Relaxed structures: Fm-3m ZrB12(100) on I41md TaP(001)

2 cells of ZrB12(100) on 5 of TaP(001), with [010] along [2-10]; the film is strained by +0.4% and +0.4% in the plane and −0.1% along its normal. The learned potential PET-MAD placed the film on the substrate, for up to three pairs of terminations. DFT then relaxed up to 6 Å on each side of the interface, with the rest of the substrate held and the rest of the film rigid, and the same atoms of each slab alone.

The interface (72 B, 25 P, 25 Ta and 6 Zr atoms), relaxed in r2SCAN+rVV10:
128
Lattice="3.3177 6.6354 0 -6.6354 3.3177 0 0 0 38.4" pbc="T T F"
P -1.655 1.647 7.184
P -4.973 4.965 7.184
P -1.655 4.965 7.184
P 1.663 4.965 7.184
P -1.655 8.282 7.184
Ta -3.311 3.304 8.099
Ta 0.007 3.304 8.099
Ta -3.311 6.622 8.099
Ta 0.007 6.622 8.099
Ta -3.311 9.94 8.099
P 0.003 1.648 10.038
P -3.315 4.966 10.038
P 0.003 4.966 10.038
P -3.315 8.284 10.038
P 0.003 8.284 10.038
Ta -4.975 3.307 11.005
Ta -1.658 3.307 11.005
Ta -4.975 6.625 11.005
Ta -1.658 6.625 11.005
Ta 1.66 6.625 11.005
P 0 0 12.879
P -3.318 3.318 12.879
P 0 3.318 12.879
P -3.318 6.635 12.879
P 0 6.635 12.879
Ta -1.659 1.659 13.823
Ta -4.976 4.976 13.823
Ta -1.659 4.976 13.823
Ta 1.659 4.976 13.823
Ta -1.659 8.294 13.823
P -4.978 3.318 15.714
P -1.667 3.315 15.712
P -4.974 6.634 15.713
P -1.664 6.637 15.713
P 1.665 6.638 15.713
Ta -0.001 4.976 16.648
Ta 0.009 1.663 16.666
Ta -3.324 4.976 16.657
Ta -3.315 8.294 16.657
Ta -0.012 8.29 16.665
P -1.662 1.659 18.545
P -1.632 4.982 18.547
P 1.629 4.971 18.548
P -4.968 4.934 18.574
P -1.672 8.342 18.574
Ta -3.258 3.321 19.5
Ta -0.008 3.277 19.476
Ta -3.318 6.636 19.48
Ta 3.254 6.638 19.504
Ta 0.003 6.674 19.475
B 0.148 2.132 21.422
B -2.083 3.473 21.42
B -2.837 5.163 21.387
B -4.817 6.289 21.393
B 2.058 6.471 21.416
B -1.808 6.96 21.394
B -0.14 7.799 21.43
B -3.825 8.105 21.391
Zr -4.978 3.307 21.937
Zr -0.001 4.973 21.954
B -0.507 1.068 22.638
B -2.813 2.237 22.645
B -1.083 2.793 22.667
B 1.083 7.151 22.68
B -3.926 5.505 22.772
B -2.188 6.015 22.811
B -4.451 7.243 22.814
B -2.714 7.756 22.765
B -3.815 2.749 23.97
B -0.57 3.797 23.997
B -6.144 3.873 23.968
B -4.433 4.446 23.997
B 1.124 4.425 24.028
B -1.13 5.513 24.028
B 0.566 6.143 24.003
B -2.208 8.81 23.995
Zr -3.32 6.63 25.144
Zr -1.662 1.652 25.225
B 0.551 3.266 25.249
B -3.286 3.867 25.238
B -1.692 4.372 25.25
B -5.571 4.992 25.239
B -0.561 6.675 25.249
B -1.074 8.266 25.241
B -3.353 9.387 25.237
B 1.689 5.562 25.251
B -3.855 2.75 26.493
B -0.563 3.847 26.495
B -6.106 3.873 26.49
B -4.418 4.436 26.489
B 1.121 4.409 26.493
B -1.13 5.532 26.49
B 0.558 6.095 26.489
B -2.222 8.823 26.495
B -0.525 1.083 27.704
B -2.797 2.22 27.703
B -1.106 2.762 27.694
B -3.874 5.52 27.689
B -2.183 6.059 27.704
B -4.456 7.197 27.703
B 1.102 7.179 27.689
B -2.765 7.738 27.694
Zr -4.979 3.314 28.721
Zr -0.002 4.973 28.721
B 0.03 2.186 28.965
B -2.249 3.325 28.966
B -2.735 4.956 28.965
B -5.008 6.091 28.965
B 2.241 6.615 28.965
B -1.629 7.163 28.965
B -0.031 7.75 28.965
B -3.908 8.302 28.966
B -1.008 2.959 30.171
B -3.974 5.32 30.176
B 1.003 6.979 30.176
B -2.667 7.935 30.171
B -0.832 1.239 30.376
B -2.491 2.067 30.377
B -2.491 6.215 30.376
B -4.15 7.044 30.377
B -3.722 2.677 31.214
B -6.241 3.942 31.219
B -4.605 4.058 31.152
B -0.379 4.225 31.151
B 1.254 4.336 31.214
B -1.265 5.601 31.219
B 0.371 5.717 31.152
B -2.038 9.202 31.151

The strained slab of Fm-3m ZrB12(100) alone (72 B and 6 Zr atoms), relaxed in r2SCAN+rVV10:
78
Lattice="3.3177 6.6354 0 -6.6354 3.3177 0 0 0 23.04" pbc="T T F"
B -0.32 2.091 6.71
B -2.125 2.994 6.709
B 2.108 6.948 6.71
B 0.303 7.851 6.71
B 1.262 2.627 6.935
B -2.646 4.581 6.935
B 2.629 5.361 6.935
B -1.279 7.315 6.935
Zr -4.985 3.311 7.046
Zr -0.008 4.97 7.044
B -3.932 5.419 7.716
B -2.119 6.026 7.727
B -4.533 7.233 7.727
B -2.721 7.841 7.716
B -0.525 1.082 8.099
B -2.81 2.224 8.099
B -1.103 2.783 8.095
B 1.086 7.159 8.096
B 1.168 4.383 9.136
B -4.396 4.491 9.149
B -1.186 5.559 9.137
B -2.256 8.769 9.149
B -3.907 2.773 9.204
B -6.064 3.851 9.205
B -0.549 3.891 9.194
B 0.532 6.052 9.195
Zr -1.667 1.654 10.412
B 0.595 3.293 10.414
B -3.301 3.915 10.415
B -1.713 4.445 10.414
B -5.513 5.022 10.414
B 1.698 5.493 10.413
B -0.614 6.651 10.413
B -1.142 8.239 10.415
B -3.35 9.341 10.415
Zr -3.326 6.629 10.532
B -3.861 2.751 11.669
B -0.569 3.848 11.67
B -6.112 3.875 11.665
B -4.424 4.437 11.665
B 1.116 4.41 11.669
B -1.135 5.534 11.665
B 0.553 6.096 11.665
B -2.228 8.825 11.67
B -0.53 1.084 12.88
B -2.802 2.222 12.879
B -1.111 2.763 12.87
B -3.88 5.521 12.865
B -2.189 6.061 12.88
B -4.461 7.198 12.879
B 1.097 7.18 12.865
B -2.77 7.74 12.87
Zr -4.984 3.315 13.896
Zr -0.008 4.974 13.896
B 0.024 2.188 14.141
B -2.254 3.326 14.142
B -2.741 4.957 14.141
B -5.014 6.092 14.141
B 2.236 6.616 14.141
B -1.635 7.164 14.141
B -0.037 7.751 14.141
B -3.913 8.303 14.142
B -1.014 2.96 15.346
B -2.673 7.937 15.346
B -3.979 5.322 15.351
B 0.997 6.98 15.351
B -0.837 1.24 15.552
B -2.497 2.068 15.553
B -2.496 6.216 15.552
B -4.155 7.045 15.553
B -4.611 4.06 16.327
B -0.385 4.226 16.327
B 0.365 5.719 16.327
B -2.044 9.203 16.327
B -3.728 2.679 16.39
B -6.247 3.943 16.395
B 1.249 4.338 16.39
B -1.27 5.602 16.395

The interface (72 B, 25 P, 25 Ta and 6 Zr atoms), relaxed in r2SCAN+rVV10:
128
Lattice="3.3177 6.6354 0 -6.6354 3.3177 0 0 0 38.4" pbc="T T F"
P -1.655 1.647 7.385
P -4.973 4.965 7.385
P -1.655 4.965 7.385
P 1.663 4.965 7.385
P -1.655 8.282 7.385
Ta -3.311 3.304 8.3
Ta 0.007 3.304 8.3
Ta -3.311 6.622 8.3
Ta 0.007 6.622 8.3
Ta -3.311 9.94 8.3
P 0.003 1.648 10.239
P -3.315 4.966 10.239
P 0.003 4.966 10.239
P -3.315 8.284 10.239
P 0.003 8.284 10.239
Ta -4.975 3.307 11.206
Ta -1.658 3.307 11.206
Ta -4.975 6.625 11.206
Ta -1.658 6.625 11.206
Ta 1.66 6.625 11.206
P 0 0 13.081
P -3.318 3.318 13.081
P 0 3.318 13.081
P -3.318 6.635 13.081
P 0 6.635 13.081
Ta -1.659 1.659 14.024
Ta -4.976 4.976 14.024
Ta -1.659 4.976 14.024
Ta 1.659 4.976 14.024
Ta -1.659 8.294 14.024
P -4.985 3.323 15.922
P -1.664 3.318 15.907
P 1.657 3.318 15.907
P -1.658 6.635 15.907
P 1.663 6.63 15.922
Ta -0.003 4.963 16.85
Ta -0.003 8.294 16.849
Ta 0 1.674 16.865
Ta -3.32 4.99 16.85
Ta -3.323 8.279 16.866
P -1.66 4.978 18.715
P -1.721 1.703 18.754
P 1.615 4.883 18.777
P -4.942 5.07 18.776
P -1.604 8.252 18.757
Ta 3.313 6.637 19.462
Ta -3.366 3.386 19.734
Ta 0.046 6.569 19.745
Ta -0.087 3.285 19.841
Ta -3.242 6.668 19.836
B 0.466 1.361 21.218
B -3.816 8.59 21.215
B -1.987 3.591 21.381
B -1.355 6.359 21.38
B -0.766 4.768 21.504
B -2.577 5.184 21.499
B -5.789 3.069 21.581
B 2.439 6.882 21.576
B -2.882 2.498 22.317
B 1.161 2.481 22.275
B -4.509 7.468 22.272
B -0.465 7.456 22.316
B 0.397 4.027 22.538
B -3.744 5.922 22.532
B -4.606 2.367 22.591
B 1.256 7.583 22.586
B -1.636 2.246 23.697
B -0.033 2.748 23.695
B -3.85 3.379 23.749
B -4.485 4.93 23.741
B 1.14 5.022 23.74
B 0.503 6.573 23.749
B -3.314 7.198 23.692
B -1.711 7.698 23.697
Zr -1.675 4.972 23.884
Zr 3.302 6.638 23.954
B -2.74 2.807 24.945
B -0.607 7.143 24.948
B -4.402 7.777 24.95
B 1.057 2.174 24.953
B 0.549 3.867 24.977
B -3.897 6.083 24.98
B 1.077 7.746 24.973
B -1.109 8.84 24.967
B 0.546 1.125 26.158
B -2.233 3.85 26.153
B -0.55 4.416 26.154
B -2.798 5.535 26.156
B 2.743 5.509 26.153
B -1.113 6.102 26.158
B 2.178 7.193 26.156
B -2.208 9.393 26.154
B -0.579 1.692 27.406
B -1.11 3.289 27.407
B -4.956 3.876 27.406
B -3.36 4.406 27.407
B 0.02 5.535 27.406
B 1.617 6.065 27.407
B -2.238 6.669 27.406
B -2.769 8.265 27.407
Zr -3.328 1.664 27.464
Zr 1.648 3.323 27.464
B 0.55 1.131 28.646
B -2.804 5.544 28.647
B -1.109 6.107 28.646
B 2.173 7.203 28.647
B -2.238 3.848 28.657
B -0.544 4.414 28.655
B 2.739 5.507 28.657
B -2.202 9.39 28.655
B 1.072 2.174 29.899
B -2.755 2.813 29.921
B 0.492 3.895 29.921
B 2.221 4.472 29.921
B -3.849 6.064 29.899
B -0.587 7.151 29.899
B 1.128 7.722 29.899
B -1.167 8.872 29.921
Zr -1.676 4.984 30.79
Zr 3.3 6.643 30.79
B -3.909 3.396 31.046
B 1.067 5.055 31.046
B -1.612 2.211 31.058
B -0.063 2.728 31.058
B -4.427 4.944 31.07
B 0.55 6.602 31.07
B -3.271 7.187 31.058
B -1.722 7.705 31.058

The strained slab of Fm-3m ZrB12(100) alone (72 B and 6 Zr atoms), relaxed in r2SCAN+rVV10:
78
Lattice="3.3177 6.6354 0 -6.6354 3.3177 0 0 0 23.04" pbc="T T F"
B 0.352 0.745 6.739
B -2.053 4.229 6.738
B -0.432 4.351 6.74
B -2.928 5.598 6.738
B -1.307 5.721 6.739
B 2.924 5.888 6.738
B 2.049 7.257 6.738
B -2.091 9.328 6.74
B 0.81 3.731 7.557
B -4.168 6.219 7.556
B 0.808 7.878 7.556
B -0.849 8.707 7.557
B 0.984 2.009 7.741
B -2.685 2.964 7.741
B 2.292 4.623 7.741
B -0.675 6.985 7.741
B -1.651 2.215 8.963
B -0.047 2.757 8.964
B -3.902 3.341 8.963
B -4.433 4.95 8.964
B 1.074 5 8.963
B 0.544 6.609 8.964
B -3.31 7.191 8.963
B -1.706 7.734 8.964
Zr -1.678 4.974 9.263
Zr 3.299 6.632 9.263
B 0.486 3.893 10.207
B -3.842 6.056 10.208
B 1.134 7.715 10.208
B -1.173 8.87 10.207
B 1.097 2.231 10.264
B -2.793 2.741 10.262
B 2.183 4.4 10.262
B -0.562 7.207 10.264
B 0.541 1.124 11.428
B -2.238 3.849 11.423
B -0.554 4.415 11.424
B -2.803 5.534 11.426
B 2.739 5.508 11.423
B -1.118 6.101 11.428
B 2.174 7.192 11.426
B -2.213 9.392 11.424
B -0.584 1.691 12.676
B -1.114 3.288 12.678
Zr 1.644 3.322 12.735
B -4.961 3.875 12.676
B -3.364 4.405 12.678
B 0.015 5.534 12.676
B 1.612 6.064 12.678
B -2.242 6.668 12.676
B -2.773 8.264 12.678
Zr -0.015 8.299 12.735
B 0.545 1.13 13.916
B -2.242 3.847 13.927
B -0.548 4.413 13.925
B -2.809 5.543 13.917
B 2.734 5.506 13.927
B -1.114 6.106 13.916
B 2.168 7.202 13.917
B -2.207 9.389 13.925
B 1.068 2.173 15.169
B -2.76 2.812 15.192
B 0.487 3.894 15.191
B 2.217 4.471 15.192
B -3.853 6.062 15.169
B -0.591 7.149 15.169
B 1.123 7.721 15.169
B -1.172 8.871 15.191
Zr -1.681 4.983 16.06
Zr 3.296 6.642 16.06
B -1.617 2.21 16.328
B -0.068 2.727 16.328
B -3.914 3.395 16.316
B -4.431 4.943 16.34
B 1.063 5.054 16.316
B 0.545 6.601 16.34
B -3.276 7.186 16.328
B -1.727 7.704 16.328
